Relaxed structures: RuB

In RuB, one Ru atom in 18 was replaced by Li, Mo or Sb. All runs used one cell of 36 atoms, in which the atoms and the lattice relaxed.

Li substituting for Ru in RuB (P-6m2), 1 in 18, relaxed in r2SCAN:
{"group": "R3m", "cell": {"a": 8.553, "c": 17.088}, "sites": [["B", "9b", 0.2208, 0.1104, 0.0852], ["B", "9b", 0.2211, 0.4422, 0.0818], ["B", "9b", 0.2212, 0.4423, 0.9185], ["B", "9b", 0.2213, 0.1106, 0.5832], ["B", "9b", 0.2213, 0.1106, 0.9153], ["B", "9b", 0.2217, 0.1108, 0.7492], ["Li", "3a", 0, 0, 0.0002], ["Ru", "3a", 0, 0, 0.1661], ["Ru", "3a", 0, 0, 0.3334], ["Ru", "3a", 0, 0, 0.4997], ["Ru", "3a", 0, 0, 0.6666], ["Ru", "3a", 0, 0, 0.8344], ["Ru", "18c", 0.0003, 0.3336, 0.5], ["Ru", "18c", 0.0029, 0.335, 0.6667]]}

Li substituting for Ru in RuB (P-6m2), 1 in 18, relaxed in PBEsol:
{"group": "R3m", "cell": {"a": 8.496, "c": 17.066}, "sites": [["B", "9b", 0.2196, 0.1098, 0.4182], ["B", "9b", 0.2201, 0.11, 0.249], ["B", "9b", 0.2211, 0.4422, 0.4153], ["B", "9b", 0.2212, 0.4424, 0.2517], ["B", "9b", 0.2214, 0.1107, 0.9165], ["B", "9b", 0.2216, 0.1108, 0.0825], ["Li", "3a", 0, 0, 0.3335], ["Ru", "3a", 0, 0, 0.1673], ["Ru", "3a", 0, 0, 0.4999], ["Ru", "3a", 0, 0, 0.6669], ["Ru", "3a", 0, 0, 0.833], ["Ru", "3a", 0, 0, 0.9998], ["Ru", "18c", 0.0001, 0.333, 0.1667], ["Ru", "18c", 0.0028, 0.3349, 0]]}

Li substituting for Ru in RuB (P-6m2), 1 in 18, relaxed in HISS:
{"group": "R3m", "cell": {"a": 8.442, "c": 17.004}, "sites": [["B", "9b", 0.2186, 0.1093, 0.4186], ["B", "9b", 0.2197, 0.1099, 0.2486], ["B", "9b", 0.2206, 0.1103, 0.9163], ["B", "9b", 0.2208, 0.4416, 0.2529], ["B", "9b", 0.2208, 0.4416, 0.4142], ["B", "9b", 0.2222, 0.4444, 0.749], ["Li", "3a", 0, 0, 0.3336], ["Ru", "3a", 0, 0, 0.167], ["Ru", "3a", 0, 0, 0.5002], ["Ru", "3a", 0, 0, 0.667], ["Ru", "3a", 0, 0, 0.8329], ["Ru", "3a", 0, 0, 0.9999], ["Ru", "18c", 0.0002, 0.333, 0.1667], ["Ru", "18c", 0.0045, 0.3364, 0]]}

Li substituting for Ru in RuB (P-6m2), 1 in 18, relaxed in HSE06:
{"group": "R3m", "cell": {"a": 8.479, "c": 17.046}, "sites": [["B", "9b", 0.219, 0.1095, 0.4184], ["B", "9b", 0.2198, 0.1099, 0.2488], ["B", "9b", 0.2209, 0.4418, 0.4146], ["B", "9b", 0.2209, 0.4419, 0.2525], ["B", "9b", 0.221, 0.1105, 0.9164], ["B", "9b", 0.222, 0.111, 0.0824], ["Li", "3a", 0, 0, 0.3336], ["Ru", "3a", 0, 0, 0.1672], ["Ru", "3a", 0, 0, 0.5], ["Ru", "3a", 0, 0, 0.6669], ["Ru", "3a", 0, 0, 0.833], ["Ru", "3a", 0, 0, 0.9999], ["Ru", "18c", 0.0002, 0.333, 0.1667], ["Ru", "18c", 0.0038, 0.3358, 0]]}

Mo substituting for Ru in RuB (P-6m2), 1 in 18, relaxed in r2SCAN:
{"group": "R3m", "cell": {"a": 8.573, "c": 17.163}, "sites": [["B", "9b", 0.2218, 0.1109, 0.9167], ["B", "9b", 0.2218, 0.4436, 0.915], ["B", "9b", 0.2219, 0.4438, 0.0852], ["B", "9b", 0.2219, 0.4439, 0.416], ["B", "9b", 0.222, 0.111, 0.083], ["B", "9b", 0.2221, 0.4441, 0.2509], ["Mo", "3a", 0, 0, 0.3331], ["Ru", "3a", 0, 0, 0.1647], ["Ru", "3a", 0, 0, 0.5017], ["Ru", "3a", 0, 0, 0.6674], ["Ru", "3a", 0, 0, 0.8333], ["Ru", "3a", 0, 0, 0.9992], ["Ru", "18c", 0.0001, 0.3325, "1/3"], ["Ru", "18c", 0.0006, 0.3338, 0.5]]}

Mo substituting for Ru in RuB (P-6m2), 1 in 18, relaxed in PBEsol:
{"group": "R3m", "cell": {"a": 8.523, "c": 17.122}, "sites": [["B", "9b", 0.2217, 0.4433, 0.5817], ["B", "9b", 0.2217, 0.4435, 0.7518], ["B", "9b", 0.2219, 0.111, 0.5834], ["B", "9b", 0.222, 0.4439, 0.0828], ["B", "9b", 0.2221, 0.111, 0.7497], ["B", "9b", 0.2221, 0.4441, 0.9175], ["Mo", "3a", 0, 0, 0.9998], ["Ru", "3a", 0, 0, 0.1681], ["Ru", "3a", 0, 0, 0.334], ["Ru", "3a", 0, 0, 0.5], ["Ru", "3a", 0, 0, 0.666], ["Ru", "3a", 0, 0, 0.8317], ["Ru", "18c", 0.0006, 0.3338, "1/6"], ["Ru", "18c", 0.0009, 0.3342, 0.6667]]}

Mo substituting for Ru in RuB (P-6m2), 1 in 18, relaxed in HISS:
{"group": "R3m", "cell": {"a": 8.461, "c": 17.084}, "sites": [["B", "9b", 0.2215, 0.1107, 0.5831], ["B", "9b", 0.2215, 0.4431, 0.0822], ["B", "9b", 0.2215, 0.1108, 0.0854], ["B", "9b", 0.2218, 0.4436, 0.9182], ["B", "9b", 0.2219, 0.1109, 0.7496], ["B", "9b", 0.2221, 0.111, 0.9149], ["Mo", "3a", 0, 0, 0.9997], ["Ru", "3a", 0, 0, 0.169], ["Ru", "3a", 0, 0, 0.3343], ["Ru", "3a", 0, 0, 0.4999], ["Ru", "3a", 0, 0, 0.6657], ["Ru", "3a", 0, 0, 0.8308], ["Ru", "18c", 0.0005, 0.3338, 0.1667], ["Ru", "18c", 0.0015, 0.3347, 0.6667]]}

Mo substituting for Ru in RuB (P-6m2), 1 in 18, relaxed in HSE06:
{"group": "R3m", "cell": {"a": 8.498, "c": 17.13}, "sites": [["B", "9b", 0.2216, 0.4433, 0.4157], ["B", "9b", 0.2217, 0.1109, 0.9165], ["B", "9b", 0.2218, 0.1109, 0.4186], ["B", "9b", 0.2219, 0.4439, 0.2513], ["B", "9b", 0.2219, 0.111, 0.0829], ["B", "9b", 0.2221, 0.1111, 0.2484], ["Mo", "3a", 0, 0, 0.3331], ["Ru", "3a", 0, 0, 0.1642], ["Ru", "3a", 0, 0, 0.5022], ["Ru", "3a", 0, 0, 0.6676], ["Ru", "3a", 0, 0, 0.8333], ["Ru", "3a", 0, 0, 0.999], ["Ru", "18c", 0.0004, 0.3337, 0.5], ["Ru", "18c", 0.0012, 0.3345, 0]]}

Sb substituting for Ru in RuB (P-6m2), 1 in 18, relaxed in r2SCAN:
{"group": "R3m", "cell": {"a": 8.708, "c": 16.941}, "sites": [["B", "9b", 0.2101, 0.4202, 0.7548], ["B", "9b", 0.2105, 0.421, 0.5777], ["B", "9b", 0.2187, 0.1094, 0.5849], ["B", "9b", 0.2197, 0.1099, 0.4158], ["B", "9b", 0.2216, 0.1108, 0.2496], ["B", "9b", 0.2217, 0.1109, 0.7507], ["Ru", "3a", 0, 0, 0.1629], ["Ru", "3a", 0, 0, 0.3319], ["Ru", "3a", 0, 0, 0.5003], ["Ru", "3a", 0, 0, 0.6685], ["Ru", "3a", 0, 0, 0.8369], ["Ru", "18c", 0.0002, 0.3341, 0.9999], ["Ru", "18c", 0.0034, 0.3351, 0.1665], ["Sb", "3a", 0, 0, 0.9998]]}

Sb substituting for Ru in RuB (P-6m2), 1 in 18, relaxed in PBEsol:
{"group": "R3m", "cell": {"a": 8.653, "c": 16.919}, "sites": [["B", "9b", 0.2103, 0.4205, 0.7546], ["B", "9b", 0.2106, 0.4212, 0.578], ["B", "9b", 0.2186, 0.1093, 0.5847], ["B", "9b", 0.2198, 0.1099, 0.4159], ["B", "9b", 0.2214, 0.1107, 0.7507], ["B", "9b", 0.2216, 0.1108, 0.2495], ["Ru", "3a", 0, 0, 0.163], ["Ru", "3a", 0, 0, 0.332], ["Ru", "3a", 0, 0, 0.5003], ["Ru", "3a", 0, 0, 0.6684], ["Ru", "3a", 0, 0, 0.8368], ["Ru", "18c", 0.0002, 0.3344, 0.9999], ["Ru", "18c", 0.0034, 0.335, 0.1666], ["Sb", "3a", 0, 0, 0.9998]]}

Sb substituting for Ru in RuB (P-6m2), 1 in 18, relaxed in HISS:
{"group": "R3m", "cell": {"a": 8.604, "c": 16.826}, "sites": [["B", "9b", 0.2088, 0.4176, 0.755], ["B", "9b", 0.2095, 0.419, 0.5771], ["B", "9b", 0.2178, 0.1089, 0.585], ["B", "9b", 0.2195, 0.1098, 0.4152], ["B", "9b", 0.2215, 0.1107, 0.2497], ["B", "9b", 0.2217, 0.1109, 0.7516], ["Ru", "3a", 0, 0, 0.1624], ["Ru", "3a", 0, 0, 0.3319], ["Ru", "3a", 0, 0, 0.5005], ["Ru", "3a", 0, 0, 0.6688], ["Ru", "3a", 0, 0, 0.8375], ["Ru", "18c", 0.0002, 0.3335, 0.6666], ["Ru", "18c", 0.004, 0.3354, 0.1665], ["Sb", "3a", 0, 0, 0.9998]]}

Sb substituting for Ru in RuB (P-6m2), 1 in 18, relaxed in HSE06:
{"group": "R3m", "cell": {"a": 8.643, "c": 16.873}, "sites": [["B", "9b", 0.2092, 0.4184, 0.7548], ["B", "9b", 0.2097, 0.4195, 0.5774], ["B", "9b", 0.2182, 0.1091, 0.585], ["B", "9b", 0.2196, 0.1098, 0.4155], ["B", "9b", 0.2215, 0.1108, 0.2497], ["B", "9b", 0.2217, 0.1109, 0.7512], ["Ru", "3a", 0, 0, 0.1625], ["Ru", "3a", 0, 0, 0.3319], ["Ru", "3a", 0, 0, 0.5004], ["Ru", "3a", 0, 0, 0.6687], ["Ru", "3a", 0, 0, 0.8373], ["Ru", "18c", 0, 0.3335, 0.9999], ["Ru", "18c", 0.0037, 0.3352, 0.1665], ["Sb", "3a", 0, 0, 0.9997]]}
